Relaxed point defects in MgMoN2 (P63/mmc)

Each is one defect in a periodic cell, named by the atoms that it adds and removes. Nearby atoms may have rearranged, and its site needn't be the most stable one. Unless it was free, the lattice is the bulk crystal's, which may come from another functional.

Li in place of one Mo atom (LiMg24Mo23N48, charge -1, atomic moments summing to 1.7 μB), loosely relaxed in r2SCAN:
96
Lattice="8.7278 5.039 0 0 10.078 0 0 0 10.5266" pbc="T T T"
Mg 4.347 2.509 0.003
Mg 2.893 5.028 0.004
Mg 4.384 7.548 0.004
Mg 1.455 7.578 0.004
Mg 5.838 10.066 0.004
Mg 7.275 12.617 0.004
Mg 0.003 0.036 0.069
Mg 1.425 2.499 0.069
Mg 7.306 7.54 0.071
N 2.878 3.341 1.348
N 5.79 3.343 1.341
N 0.005 3.462 1.331
N 7.187 5.824 1.33
N 1.453 5.911 1.34
N 4.338 5.864 1.34
N -0.001 8.436 1.347
N 2.938 8.381 1.34
N 5.85 8.379 1.347
N 1.545 10.865 1.327
N 4.394 10.902 1.339
N 7.274 10.948 1.34
Li 0.01 1.679 2.636
Mo 1.408 4.233 2.629
Mo 4.327 4.181 2.629
Mo 7.218 4.224 2.629
Mo 2.907 6.715 2.629
Mo 5.814 6.661 2.63
Mo 4.397 9.221 2.629
Mo 1.51 9.26 2.629
Mo 7.318 9.27 2.63
Mo 2.917 11.698 2.629
Mo 5.821 11.757 2.629
Mo 8.727 11.801 2.629
N 2.878 3.34 3.911
N 5.79 3.342 3.918
N 0.003 3.46 3.928
N 7.187 5.825 3.929
N 1.454 5.912 3.919
N 4.339 5.864 3.918
N 0 8.436 3.911
N 2.939 8.38 3.919
N 5.851 8.378 3.911
N 1.546 10.865 3.93
N 4.394 10.901 3.92
N 7.275 10.946 3.918
Mg 0.002 0.035 5.19
Mg 1.425 2.5 5.19
Mg 7.306 7.54 5.189
Mg 4.348 2.509 5.255
Mg 2.893 5.028 5.254
Mg 5.805 5.029 5.267
Mg 0.002 5.056 5.267
Mg 4.384 7.548 5.256
Mg 1.455 7.578 5.255
Mg 2.929 10.067 5.263
Mg 5.838 10.066 5.255
Mg 7.275 12.617 5.254
N 0.002 1.679 6.596
N 1.457 4.195 6.602
N 4.36 4.195 6.597
N 0.002 6.724 6.597
N 2.912 6.717 6.596
N 5.824 6.719 6.602
N 1.457 9.239 6.601
N 4.373 9.233 6.597
N 7.276 9.234 6.602
N 2.91 11.756 6.602
N 5.821 11.756 6.596
N 7.278 14.277 6.602
Mo 0.001 3.358 7.893
Mo 2.905 3.354 7.893
Mo 1.457 5.88 7.893
Mo 4.365 5.879 7.893
Mo 7.274 5.878 7.893
Mo 0.003 8.404 7.893
Mo 2.913 8.396 7.892
Mo 5.824 8.395 7.893
Mo 1.456 10.917 7.893
Mo 4.368 10.916 7.893
Mo 7.273 10.917 7.893
Mo 5.819 13.436 7.893
N 0.003 1.678 9.189
N 1.457 4.196 9.184
N 4.359 4.195 9.188
N 0.002 6.725 9.188
N 2.911 6.718 9.189
N 5.824 6.719 9.184
N 1.456 9.239 9.184
N 4.372 9.234 9.189
N 7.276 9.234 9.184
N 2.909 11.757 9.184
N 5.82 11.757 9.189
N 7.277 14.277 9.184
Mg 5.805 5.029 10.518
Mg 0.002 5.056 10.518
Mg 2.929 10.067 10.522

Li in place of one Mo atom (LiMg24Mo23N48, charge +1), loosely relaxed in r2SCAN:
96
Lattice="8.7278 5.039 0 0 10.078 0 0 0 10.5266" pbc="T T T"
Mg 4.356 2.514 -0.001
Mg 2.899 5.036 0.006
Mg 1.459 7.585 0.004
Mg 4.388 7.555 0.003
Mg 5.846 10.072 0.005
Mg 7.281 12.62 0.004
Mg 0.006 0.035 0.06
Mg 1.436 2.5 0.061
Mg 7.307 7.541 0.066
N 5.792 3.348 1.349
N 0.015 3.452 1.342
N 7.189 5.811 1.337
N 1.461 5.921 1.345
N 4.346 5.877 1.349
N 2.945 8.391 1.347
N 1.554 10.847 1.326
N 4.394 10.911 1.348
N 7.281 10.957 1.344
N 2.89 3.341 1.356
N 5.853 8.384 1.352
N 0.006 8.455 1.362
Li 0.005 1.688 2.621
Mo 1.399 4.241 2.624
Mo 4.33 4.191 2.63
Mo 7.196 4.237 2.629
Mo 2.914 6.731 2.632
Mo 5.812 6.69 2.636
Mo 0.002 6.77 2.631
Mo 4.408 9.227 2.631
Mo 1.534 9.286 2.632
Mo 7.327 9.274 2.64
Mo 2.933 11.724 2.629
Mo 5.823 11.759 2.632
N 2.889 3.344 3.906
N 5.791 3.347 3.915
N 0.009 3.454 3.921
N 7.189 5.814 3.926
N 1.458 5.925 3.919
N 4.346 5.88 3.912
N 2.944 8.393 3.916
N 5.853 8.384 3.914
N 0.002 8.457 3.899
N 1.557 10.846 3.936
N 4.396 10.911 3.915
N 7.281 10.953 3.917
Mg 0.006 0.037 5.201
Mg 1.435 2.5 5.197
Mg 7.306 7.541 5.199
Mg 4.354 2.515 5.261
Mg 2.895 5.035 5.254
Mg 5.806 5.033 5.274
Mg 0.01 5.061 5.27
Mg 1.459 7.583 5.259
Mg 4.386 7.556 5.262
Mg 2.938 10.071 5.275
Mg 5.844 10.074 5.261
Mg 7.28 12.623 5.259
N 0.007 1.681 6.606
N 2.915 1.684 6.61
N 1.461 4.199 6.611
N 4.365 4.202 6.607
N 7.282 4.204 6.613
N 0.004 6.728 6.608
N 2.919 6.722 6.607
N 5.828 6.722 6.613
N 1.461 9.241 6.612
N 4.381 9.238 6.608
N 7.282 9.239 6.613
N 5.827 11.761 6.607
Mo 0.009 3.361 7.895
Mo 2.914 3.361 7.893
Mo 1.466 5.881 7.893
Mo 4.373 5.881 7.897
Mo 7.282 5.88 7.896
Mo 0.009 8.405 7.894
Mo 2.919 8.401 7.894
Mo 5.833 8.398 7.895
Mo 1.464 10.92 7.894
Mo 4.374 10.92 7.894
Mo 7.282 10.921 7.897
Mo 5.828 13.44 7.894
N 0.007 1.682 9.183
N 2.914 1.684 9.176
N 1.462 4.2 9.177
N 4.362 4.198 9.182
N 0.009 6.729 9.181
N 2.915 6.723 9.182
N 5.827 6.724 9.179
N 1.461 9.244 9.175
N 4.377 9.24 9.182
N 7.282 9.238 9.179
N 5.824 11.763 9.183
N 7.282 14.28 9.178
Mg 5.807 5.035 10.516
Mg 0.008 5.061 10.519
Mg 2.937 10.069 10.514

Li in place of one Mo atom (LiMg24Mo23N48, atomic moments summing to 0.9 μB), loosely relaxed in r2SCAN:
96
Lattice="8.7278 5.039 0 0 10.078 0 0 0 10.5266" pbc="T T T"
Mg 2.894 5.03 0.001
Mg 4.385 7.549 0.004
Mg 1.456 7.578 0.001
Mg 5.837 10.064 0.004
Mg 4.348 12.587 0.001
Mg 7.274 12.615 0.001
Mg 0.001 0.034 0.066
Mg 1.426 2.501 0.066
Mg 7.305 7.54 0.067
N 0.001 3.465 1.333
N 7.182 5.823 1.334
N 1.456 5.91 1.343
N 4.337 5.865 1.346
N 2.939 8.384 1.341
N 1.543 10.866 1.328
N 4.392 10.9 1.34
N 7.272 10.948 1.345
N 5.793 13.42 1.344
N 2.882 3.344 1.35
N 5.858 8.375 1.354
N 8.727 13.471 1.35
Li 0.007 1.678 2.633
Mo 1.418 4.23 2.626
Mo 4.33 4.181 2.628
Mo 7.225 4.215 2.625
Mo 5.811 6.65 2.635
Mo 2.905 6.724 2.63
Mo 4.402 9.216 2.629
Mo 1.511 9.264 2.628
Mo 7.331 9.28 2.635
Mo 2.914 11.699 2.629
Mo 5.813 11.756 2.63
Mo 8.726 11.798 2.628
N 2.88 3.346 3.907
N 7.181 5.828 3.925
N 1.456 5.912 3.917
N 4.338 5.867 3.912
N 2.94 8.384 3.918
N 5.86 8.374 3.908
N 8.725 8.503 3.926
N 1.545 10.865 3.93
N 4.392 10.899 3.919
N 7.271 10.946 3.912
N 5.791 13.419 3.916
N 8.725 13.472 3.907
Mg 0.001 0.034 5.192
Mg 1.425 2.502 5.192
Mg 7.305 7.54 5.196
Mg 4.348 2.51 5.257
Mg 2.892 5.029 5.257
Mg 5.804 5.027 5.269
Mg 0.003 5.058 5.269
Mg 1.455 7.577 5.256
Mg 4.384 7.55 5.257
Mg 2.928 10.068 5.266
Mg 5.835 10.065 5.258
Mg 7.274 12.617 5.256
N 0.001 1.679 6.6
N 2.909 1.68 6.605
N 1.456 4.195 6.606
N 4.359 4.197 6.601
N 0 6.723 6.602
N 2.914 6.717 6.601
N 5.822 6.717 6.607
N 1.455 9.238 6.605
N 4.374 9.233 6.602
N 7.276 9.236 6.608
N 5.822 11.755 6.601
N 7.277 14.278 6.606
Mo 0.003 3.357 7.893
Mo 2.906 3.356 7.892
Mo 1.459 5.879 7.892
Mo 4.366 5.877 7.894
Mo 7.276 5.878 7.893
Mo 0.001 8.403 7.892
Mo 2.912 8.396 7.892
Mo 5.827 8.393 7.893
Mo 1.456 10.917 7.892
Mo 4.368 10.917 7.893
Mo 7.275 10.918 7.894
Mo 5.821 13.435 7.892
N 0.001 1.679 9.186
N 2.908 1.679 9.178
N 1.457 4.197 9.179
N 4.359 4.193 9.184
N 0.003 6.726 9.183
N 2.911 6.718 9.185
N 5.823 6.719 9.181
N 1.455 9.24 9.178
N 4.371 9.234 9.183
N 7.275 9.235 9.18
N 5.82 11.758 9.185
N 7.277 14.277 9.179
Mg 5.804 5.029 10.516
Mg 0.002 5.057 10.516
Mg 2.929 10.067 10.519

Li in place of one Mo atom (LiMg46Mo45N92, charge -3), loosely relaxed in r2SCAN:
184
Lattice="10.1824 7.5585 0 -1.4546 7.5585 10.5266 7.2732 -2.5195 10.5266" pbc="T T T"
Mg 10.179 7.594 0.11
N 1.54 0.787 1.339
N 5.809 3.352 1.335
N 7.24 5.855 1.338
Mo 2.907 1.642 2.632
Li -0.003 1.681 2.639
Mo 4.343 4.19 2.632
Mo 7.26 4.192 2.631
Mo 8.692 6.732 2.631
Mo 11.666 6.732 2.631
N 1.54 0.787 3.925
N 4.395 0.828 3.926
N 2.898 3.354 3.921
N 5.809 3.352 3.928
N 4.34 5.872 3.929
N 7.24 5.855 3.924
N 10.179 5.882 3.919
N 8.636 8.347 3.925
Mg 1.42 2.5 5.155
Mg 4.345 2.513 5.247
Mg 2.89 5.026 5.247
Mg 8.726 5.055 5.243
Mg 11.634 5.055 5.244
Mg 7.258 7.552 5.247
Mg 10.179 7.594 5.153
Mg 8.755 10.06 5.154
Mg 2.919 -0.007 5.252
Mg 7.267 2.525 5.259
Mg 5.804 5.033 5.252
N 4.366 -0.841 6.606
N 2.908 1.683 6.601
N 5.818 1.679 6.606
N 8.725 1.681 6.605
N 1.455 4.198 6.601
N 4.36 4.198 6.599
N 7.271 4.202 6.599
N 10.18 4.201 6.598
N 2.907 6.719 6.6
N 5.813 6.719 6.599
N 8.728 6.719 6.598
N 11.632 6.718 6.599
N 7.27 9.244 6.598
N 10.18 9.24 6.585
N 8.722 11.758 6.602
Mo 4.362 0.839 7.9
Mo 7.271 0.842 7.91
Mo 2.906 3.358 7.89
Mo 5.816 3.359 7.894
Mo 8.724 3.362 7.893
Mo 11.632 3.361 7.894
Mo 1.453 5.881 7.896
Mo 4.359 5.879 7.893
Mo 7.27 5.882 7.892
Mo 10.18 5.884 7.887
Mo 13.09 5.88 7.895
Mo 2.907 8.401 7.895
Mo 5.817 8.401 7.893
Mo 8.725 8.4 7.878
Mo 11.635 8.399 7.88
Mo 7.271 10.92 7.89
Mo 10.18 10.921 7.881
N 7.271 -0.838 9.206
N 5.813 1.679 9.19
N 8.728 1.68 9.189
N 1.451 4.199 9.185
N 4.362 4.198 9.187
N 7.271 4.204 9.186
N 10.179 4.201 9.186
N 13.085 4.197 9.188
N -0.004 6.718 9.191
N 2.911 6.719 9.188
N 5.817 6.721 9.186
N 8.727 6.724 9.183
N 11.634 6.722 9.184
N 14.543 6.722 9.191
N 4.362 9.241 9.188
N 7.274 9.242 9.183
N 10.18 9.241 9.176
N 13.087 9.238 9.186
N 5.817 11.759 9.188
N 8.726 11.758 9.186
Mg 4.374 2.508 10.542
Mg 7.27 2.53 10.539
Mg 10.164 2.508 10.543
Mg 13.078 2.515 10.536
Mg 2.914 5.034 10.533
Mg 5.819 5.044 10.53
Mg 8.726 5.047 10.529
Mg 11.626 5.037 10.532
Mg 14.53 5.032 10.54
Mg 1.464 7.552 10.54
Mg 4.367 7.561 10.533
Mg 7.275 7.568 10.525
Mg 10.186 7.566 10.525
Mg 13.102 7.555 10.541
Mg 2.891 10.073 10.545
Mg 5.815 10.085 10.532
Mg 8.729 10.089 10.528
Mg 11.639 10.081 10.53
Mg 7.273 12.613 10.543
Mg 10.179 12.612 10.542
Mg 5.846 -0.019 10.637
Mg 8.692 -0.02 10.637
N 10.171 0.834 11.869
N 7.269 0.94 11.865
N 2.917 3.356 11.862
N 5.815 3.393 11.864
N 8.726 3.394 11.864
N 11.614 3.353 11.86
N 15.908 5.826 11.863
N 1.482 5.857 11.866
N 4.379 5.881 11.861
N 7.275 5.9 11.859
N 10.172 5.89 11.86
N 13.053 5.868 11.864
N 2.94 8.387 11.866
N 5.827 8.404 11.861
N 8.73 8.408 11.86
N 11.635 8.402 11.86
N 14.547 8.395 11.87
N 7.27 10.92 11.861
N 10.185 10.92 11.862
N 8.725 13.44 11.869
Mo 5.845 1.698 13.158
Mo 8.692 1.696 13.158
Mo 4.371 4.205 13.159
Mo 7.272 4.228 13.159
Mo 10.171 4.207 13.158
Mo 13.061 4.185 13.157
Mo 2.932 6.708 13.159
Mo 5.827 6.728 13.159
Mo 8.725 6.732 13.158
Mo 11.624 6.721 13.157
Mo 14.54 6.682 13.157
Mo 4.369 9.236 13.159
Mo 7.276 9.246 13.158
Mo 10.185 9.244 13.157
Mo 13.101 9.235 13.157
Mo 8.726 11.767 13.157
Mo 11.648 11.753 13.158
N 13.053 5.868 14.449
N 14.547 8.396 14.446
N 7.269 0.94 14.452
N 5.815 3.394 14.454
N 8.726 3.394 14.453
N 4.379 5.882 14.458
N 7.274 5.9 14.459
N 10.171 5.89 14.454
N 5.826 8.404 14.457
N 8.729 8.408 14.455
N 11.635 8.401 14.453
N 7.269 10.92 14.454
N 10.184 10.921 14.452
N 13.1 10.915 14.454
N 11.664 13.416 14.451
Mg 7.269 2.531 15.78
Mg 5.819 5.045 15.792
Mg 8.724 5.046 15.788
Mg 11.626 5.036 15.78
Mg 4.368 7.56 15.791
Mg 7.273 7.566 15.793
Mg 10.184 7.564 15.785
Mg 13.103 7.555 15.77
Mg 8.727 10.088 15.783
Mg 11.641 10.081 15.78
Mg 14.557 10.068 15.774
Mg 13.098 12.594 15.785
N 7.271 4.205 17.134
N 5.818 6.721 17.142
N 8.724 6.721 17.133
N 11.636 6.721 17.126
N 10.18 9.24 17.128
N 13.089 9.239 17.126
N 11.633 11.758 17.127
N 14.545 11.759 17.133
Mo 4.36 5.88 18.438
Mo 7.271 5.881 18.438
Mo 8.724 8.4 18.427
Mo 11.635 8.398 18.421
Mo 13.089 10.919 18.421
Mo 15.999 10.922 18.428
N 8.726 6.724 19.717
N 10.179 9.239 19.716
N 14.546 11.756 19.717

Li in place of one Mo atom (LiMg46Mo45N92, charge -2, atomic moments summing to 0.9 μB), loosely relaxed in r2SCAN:
184
Lattice="10.1824 7.5585 0 -1.4546 7.5585 10.5266 7.2732 -2.5195 10.5266" pbc="T T T"
Mg 10.179 7.591 0.091
N 1.534 0.779 1.341
N 5.814 3.352 1.337
N 7.248 5.856 1.343
Li 0.011 1.677 2.636
Mo 2.912 1.653 2.632
Mo 4.349 4.19 2.632
Mo 7.265 4.188 2.632
Mo 8.685 6.731 2.631
Mo 11.688 6.743 2.632
N 1.534 0.779 3.924
N 4.395 0.832 3.926
N 2.902 3.355 3.922
N 5.814 3.352 3.927
N 4.347 5.872 3.929
N 7.248 5.856 3.92
N 10.178 5.894 3.915
N 8.628 8.342 3.93
Mg 1.424 2.5 5.17
Mg 11.638 5.053 5.249
Mg 10.18 7.592 5.173
Mg 8.757 10.057 5.173
Mg 2.924 -0.007 5.259
Mg 4.353 2.513 5.254
Mg 7.274 2.524 5.261
Mg 2.896 5.03 5.255
Mg 5.808 5.031 5.258
Mg 8.73 5.051 5.252
Mg 7.259 7.551 5.26
N 4.37 -0.842 6.604
N 2.909 1.682 6.6
N 5.823 1.681 6.604
N 8.728 1.681 6.606
N 1.456 4.195 6.601
N 4.362 4.197 6.601
N 7.275 4.2 6.6
N 10.184 4.202 6.599
N 2.909 6.719 6.604
N 5.816 6.718 6.601
N 8.733 6.72 6.599
N 11.635 6.719 6.598
N 7.274 9.243 6.603
N 10.184 9.239 6.587
N 8.727 11.757 6.604
Mo 4.367 0.84 7.895
Mo 7.272 0.838 7.906
Mo 2.908 3.358 7.893
Mo 5.818 3.36 7.895
Mo 8.729 3.361 7.895
Mo 11.639 3.36 7.893
Mo 1.455 5.877 7.897
Mo 4.365 5.878 7.894
Mo 7.277 5.882 7.891
Mo 10.184 5.884 7.89
Mo 13.093 5.88 7.892
Mo 2.911 8.402 7.898
Mo 5.818 8.401 7.894
Mo 8.73 8.402 7.885
Mo 11.637 8.4 7.886
Mo 7.276 10.919 7.894
Mo 10.183 10.917 7.887
N 7.274 -0.84 9.204
N 5.817 1.679 9.189
N 8.73 1.677 9.19
N 1.454 4.197 9.188
N 4.365 4.197 9.188
N 7.275 4.204 9.186
N 10.183 4.2 9.185
N 13.088 4.198 9.188
N -0.001 6.718 9.192
N 2.914 6.717 9.188
N 5.823 6.721 9.186
N 8.731 6.724 9.184
N 11.64 6.721 9.186
N 14.546 6.722 9.188
N 4.367 9.243 9.188
N 7.277 9.241 9.186
N 10.184 9.24 9.181
N 13.094 9.236 9.188
N 5.82 11.76 9.188
N 8.731 11.76 9.189
Mg 4.379 2.507 10.54
Mg 7.275 2.531 10.533
Mg 10.17 2.511 10.536
Mg 13.081 2.513 10.531
Mg 2.92 5.033 10.53
Mg 5.824 5.046 10.527
Mg 8.73 5.046 10.526
Mg 11.628 5.036 10.529
Mg 14.531 5.031 10.528
Mg 1.469 7.551 10.534
Mg 4.373 7.561 10.53
Mg 7.281 7.567 10.525
Mg 10.19 7.564 10.525
Mg 13.105 7.556 10.537
Mg 2.898 10.074 10.539
Mg 5.82 10.084 10.53
Mg 8.733 10.087 10.527
Mg 11.645 10.079 10.528
Mg 7.276 12.609 10.536
Mg 10.183 12.611 10.539
Mg 5.847 -0.023 10.618
Mg 8.697 -0.02 10.623
N 10.175 0.836 11.869
N 7.261 0.937 11.865
N 2.925 3.352 11.864
N 5.82 3.394 11.867
N 8.732 3.389 11.866
N 11.62 3.353 11.861
N 15.9 5.821 11.858
N 1.486 5.856 11.87
N 4.381 5.882 11.863
N 7.28 5.899 11.859
N 10.177 5.888 11.863
N 13.059 5.869 11.87
N 2.94 8.391 11.866
N 5.832 8.405 11.863
N 8.737 8.407 11.863
N 11.644 8.402 11.863
N 14.564 8.383 11.877
N 7.277 10.923 11.864
N 10.19 10.922 11.863
N 8.723 13.452 11.875
Mo 5.873 1.712 13.158
Mo 8.707 1.692 13.159
Mo 4.373 4.207 13.159
Mo 7.277 4.228 13.159
Mo 10.177 4.206 13.159
Mo 13.065 4.183 13.158
Mo 2.935 6.713 13.159
Mo 5.831 6.727 13.158
Mo 8.729 6.729 13.158
Mo 11.627 6.723 13.158
Mo 14.536 6.669 13.158
Mo 4.374 9.234 13.159
Mo 7.286 9.247 13.158
Mo 10.191 9.246 13.158
Mo 13.112 9.229 13.158
Mo 11.654 11.746 13.158
Mo 8.735 11.77 13.158
N 13.059 5.869 14.446
N 14.564 8.383 14.44
N 11.668 13.415 14.448
N 7.261 0.937 14.453
N 5.82 3.394 14.45
N 8.731 3.389 14.452
N 4.382 5.883 14.456
N 7.279 5.899 14.458
N 10.177 5.889 14.454
N 5.832 8.404 14.454
N 8.736 8.407 14.453
N 11.644 8.402 14.453
N 7.277 10.923 14.453
N 10.189 10.922 14.453
N 13.107 10.91 14.453
Mg 7.274 2.531 15.786
Mg 5.824 5.046 15.794
Mg 8.728 5.046 15.791
Mg 11.628 5.035 15.787
Mg 4.373 7.561 15.792
Mg 7.279 7.566 15.795
Mg 10.189 7.564 15.788
Mg 13.106 7.556 15.776
Mg 8.731 10.086 15.787
Mg 11.645 10.08 15.785
Mg 14.563 10.067 15.777
Mg 13.104 12.593 15.788
N 7.275 4.204 17.134
N 5.822 6.72 17.139
N 8.73 6.721 17.133
N 11.639 6.721 17.127
N 10.184 9.239 17.128
N 13.096 9.239 17.126
N 11.639 11.757 17.126
N 14.55 11.758 17.131
Mo 4.365 5.88 18.432
Mo 7.274 5.882 18.433
Mo 8.727 8.399 18.426
Mo 11.639 8.402 18.421
Mo 13.093 10.92 18.422
Mo 16.001 10.92 18.426
N 8.728 6.723 19.719
N 10.181 9.238 19.715
N 14.549 11.757 19.717

Li in place of one Mo atom (LiMg24Mo23N48, atomic moments summing to 0.9 μB), loosely relaxed in HSE06:
96
Lattice="8.7278 5.039 0 0 10.078 0 0 0 10.5266" pbc="T T T"
Mg 4.385 7.55 -0.001
Mg 5.837 10.064 -0.001
Mg 0 0.034 0.065
Mg 1.426 2.502 0.066
Mg 7.305 7.54 0.064
N 7.161 5.815 1.347
N 8.725 8.526 1.347
N 1.556 10.857 1.343
N 2.876 3.347 1.367
N 1.458 5.914 1.359
N 4.336 5.864 1.364
N 2.943 8.383 1.357
N 5.866 8.37 1.37
N 4.395 10.897 1.357
N 7.273 10.949 1.364
N 5.791 13.417 1.361
N 8.721 13.475 1.368
Li 0.006 1.677 2.632
Mo 1.424 4.241 2.626
Mo 4.329 4.179 2.629
Mo 7.218 4.205 2.626
Mo 5.805 6.642 2.634
Mo 2.908 6.723 2.63
Mo 0 6.761 2.628
Mo 4.407 9.214 2.629
Mo 1.52 9.263 2.628
Mo 7.336 9.287 2.633
Mo 2.921 11.694 2.629
Mo 5.815 11.755 2.63
N 2.875 3.348 3.89
N 7.159 5.819 3.912
N 1.459 5.915 3.901
N 4.338 5.865 3.893
N 2.944 8.383 3.901
N 5.868 8.369 3.892
N 8.721 8.525 3.913
N 1.558 10.856 3.915
N 4.396 10.896 3.902
N 7.273 10.947 3.894
N 5.79 13.416 3.9
N 8.72 13.476 3.89
Mg 0 0.034 5.192
Mg 1.425 2.502 5.192
Mg 7.304 7.54 5.199
Mg 2.893 5.03 5.262
Mg 5.8 5.024 5.278
Mg 0.005 5.063 5.277
Mg 1.456 7.579 5.261
Mg 4.384 7.55 5.262
Mg 2.931 10.066 5.273
Mg 5.836 10.065 5.262
Mg 4.347 12.586 5.261
Mg 7.273 12.616 5.262
N 0.001 1.679 6.611
N 2.91 1.679 6.618
N 1.456 4.195 6.619
N 4.358 4.195 6.615
N 0.001 6.725 6.615
N 2.913 6.718 6.614
N 5.821 6.718 6.62
N 1.456 9.238 6.618
N 4.374 9.232 6.616
N 7.276 9.237 6.621
N 5.822 11.755 6.614
N 7.277 14.277 6.619
Mo 0.001 3.358 7.893
Mo 2.905 3.356 7.892
Mo 1.458 5.88 7.892
Mo 4.363 5.878 7.894
Mo 7.274 5.878 7.893
Mo 0.001 8.403 7.892
Mo 2.912 8.396 7.893
Mo 5.826 8.394 7.894
Mo 1.456 10.917 7.892
Mo 4.368 10.917 7.893
Mo 7.274 10.92 7.894
Mo 5.819 13.434 7.892
N 0.002 1.679 9.175
N 2.908 1.679 9.166
N 1.457 4.197 9.166
N 4.358 4.193 9.17
N 0.003 6.727 9.17
N 2.91 6.718 9.172
N 5.821 6.719 9.167
N 1.455 9.24 9.166
N 4.372 9.234 9.17
N 7.275 9.236 9.167
N 5.82 11.758 9.172
N 7.276 14.276 9.166
Mg 2.894 5.031 10.522
Mg 5.8 5.026 10.508
Mg 0.003 5.062 10.509
Mg 1.456 7.58 10.524
Mg 2.932 10.066 10.512
Mg 4.346 12.585 10.524
Mg 7.273 12.614 10.522

Li in place of one Mo atom (LiMg24Mo23N48, charge -1, atomic moments summing to 1.7 μB), relaxed in HSE06:
96
Lattice="8.7278 5.039 0 0 10.078 0 0 0 10.5266" pbc="T T T"
Mg 2.893 5.028 0.003
Mg 4.384 7.547 0.003
Mg 1.456 7.58 0.002
Mg 5.839 10.066 0.003
Mg 4.347 12.586 0.002
Mg 7.275 12.618 0.003
Mg 0.002 0.036 0.072
Mg 1.425 2.5 0.072
Mg 7.307 7.539 0.074
N 0.004 3.477 1.346
N 7.173 5.817 1.347
N 1.559 10.858 1.342
N 2.874 3.34 1.363
N 5.787 3.341 1.358
N 1.454 5.915 1.358
N 4.334 5.861 1.357
N 2.941 8.382 1.356
N 5.854 8.377 1.363
N 4.395 10.899 1.355
N 7.274 10.952 1.357
N 8.726 13.477 1.363
Li 0.006 1.679 2.635
Mo 1.41 4.24 2.629
Mo 4.326 4.178 2.629
Mo 7.216 4.218 2.629
Mo 2.909 6.72 2.629
Mo 5.804 6.66 2.63
Mo 4.403 9.216 2.629
Mo 1.514 9.257 2.629
Mo 7.316 9.28 2.63
Mo 2.922 11.696 2.629
Mo 5.818 11.755 2.629
Mo 8.727 11.802 2.629
N 2.875 3.339 3.895
N 0.003 3.476 3.913
N 7.173 5.817 3.913
N 1.455 5.915 3.902
N 4.336 5.861 3.901
N -0.001 8.438 3.895
N 2.942 8.381 3.903
N 5.855 8.377 3.896
N 1.56 10.858 3.915
N 4.396 10.898 3.903
N 7.275 10.951 3.902
N 5.788 13.418 3.901
Mg 0.002 0.035 5.187
Mg 1.425 2.5 5.187
Mg 7.307 7.539 5.186
Mg 2.892 5.028 5.256
Mg 5.801 5.027 5.269
Mg 0.002 5.06 5.269
Mg 4.384 7.547 5.257
Mg 1.457 7.579 5.256
Mg 2.932 10.065 5.268
Mg 5.839 10.066 5.257
Mg 4.347 12.586 5.256
Mg 7.275 12.618 5.256
N 0.002 1.679 6.61
N 1.457 4.196 6.617
N 4.359 4.194 6.613
N 0.002 6.726 6.613
N 2.912 6.717 6.612
N 5.824 6.718 6.617
N 1.456 9.238 6.618
N 4.374 9.233 6.614
N 7.276 9.234 6.617
N 2.91 11.757 6.618
N 5.822 11.756 6.612
N 7.277 14.277 6.617
Mo 0.002 3.359 7.893
Mo 2.906 3.355 7.893
Mo 1.456 5.88 7.892
Mo 4.364 5.878 7.893
Mo 7.275 5.877 7.893
Mo 0.002 8.404 7.893
Mo 2.912 8.395 7.893
Mo 5.825 8.394 7.893
Mo 1.456 10.917 7.893
Mo 4.368 10.917 7.893
Mo 7.274 10.918 7.893
Mo 5.818 13.435 7.892
N 0.003 1.678 9.176
N 2.91 1.679 9.168
N 1.457 4.197 9.168
N 4.359 4.194 9.172
N 0.002 6.727 9.172
N 2.911 6.717 9.173
N 5.824 6.718 9.168
N 1.456 9.238 9.168
N 4.373 9.233 9.172
N 7.276 9.234 9.168
N 5.821 11.757 9.173
N 7.277 14.277 9.168
Mg 5.801 5.027 10.516
Mg 0.002 5.06 10.516
Mg 2.931 10.066 10.518
